Orthorhombic Li3RhO4 from first principles

This crystal was derived from Li3IrO4 (Cmmm; itself a constructed crystal) by replacing Ir by Rh.

Structure relaxed by r2SCAN in our DFT code. Also run on that structure: AM05+SOC (VASP). Relaxed separately: the hybrid HSE06 (our DFT code) and PBEsol (our DFT code).

Computing times, on virtual CPUs of a shared AMD EPYC server
Method | k-points | One run
r2SCAN (our DFT code) | 8×8×13 | 62 s on 1 CPU
PBEsol (our DFT code) | 8×8×13 | 52 s on 1 CPU
AM05+SOC (VASP) | 8×8×13 | not given
LAK (VASP) | 8×8×13 | not given
OFR2 (VASP) | 8×8×13 | not given
HSE06 (our DFT code) | 3×3×5 | 30 s on 1 CPU
HISS (our DFT code) | 3×3×5 | 35 s on 1 CPU
PBEsol+DMFT (w2dynamics) | 14×8×8 | not given
One run is the wall time to compute the 8-atom cell from scratch, at fixed geometry with those k-points, plus any analysis of its bands, orbitals and charges, which differs between methods. Semilocal runs correct the energies, forces and stresses of HSE06 (our DFT code) and HISS (our DFT code) for a coarse k-mesh, and a single run's time leaves them out. DMFT's k-points and times are for primitive cells, which can have fewer atoms, and one run covers its bands and all the iterations of its loop.

The HSE06 k-mesh is coarse, which can put its gap about 0.05 eV off. The density of states is a broadened average over interpolated bands, and can be 20% or more from the value at the Fermi level itself. Bulk Li3RhO4 was computed with parallel spins. At its relaxed geometry under PBEsol, the lower of two antiparallel starts ends about 30 meV per magnetic atom lower, so the moment, gap and stability given are not the ground state's.

The crystal is orthorhombic (Cmmm). Its primitive cell in fractional coordinates:
a, b, c = 4.953, 4.953, 2.993 Å; α, β, γ = 90°, 90°, 107.21°
Li 0 0 0
Li 0 0.5 0.5
Li 0.5 0 0.5
O 0.2703 0.2703 0.5
O 0.7297 0.7297 0.5
O 0.7359 0.2641 0
O 0.2641 0.7359 0
Rh 0.5 0.5 0

Band gap (eV): r2SCAN gives 0.38, HSE06 gives 1.73, PBEsol gives 0.00, AM05+SOC gives 0.00
Formation energy (eV/atom): r2SCAN gives −1.606, HSE06 gives −1.459, PBEsol gives −1.498
Spin moment per atom (μB): r2SCAN gives 0.25, HSE06 gives 0.25, PBEsol gives 0.24, AM05+SOC gives 0.23
Volume per atom (Å³): r2SCAN gives 8.77, HSE06 gives 8.74, PBEsol gives 8.71
Bulk modulus (GPa): PBEsol gives 100
Density of states at E_F (states/eV per atom): PBEsol gives 0.20, AM05+SOC gives 0.25

In r2SCAN the valence edge is mainly O p and Rh d; the conduction edge is mainly Rh d and O p. Local-orbital vdW-DF2 in the program SIESTA disagrees on the volume per atom, giving 9.65 Å³. The hybrid HISS in our DFT code disagrees on the band gap, giving 2.30 eV. Dynamical mean-field theory (PBEsol+DMFT in w2dynamics; U = 4.5 eV and J = 0.67 eV on Rh d; a static U of 8 eV on O p) describes the paramagnet at 600 K. Such results depend on U and J, and some true Mott insulators stay metals. The paramagnet is a bad metal, in which d electrons of Rh scatter too strongly to form quasiparticles, so it has no mass enhancement. It has unscreened d moments of up to 1.1 μB.

At 0 K, r2SCAN finds no imaginary vibration at the zone centre.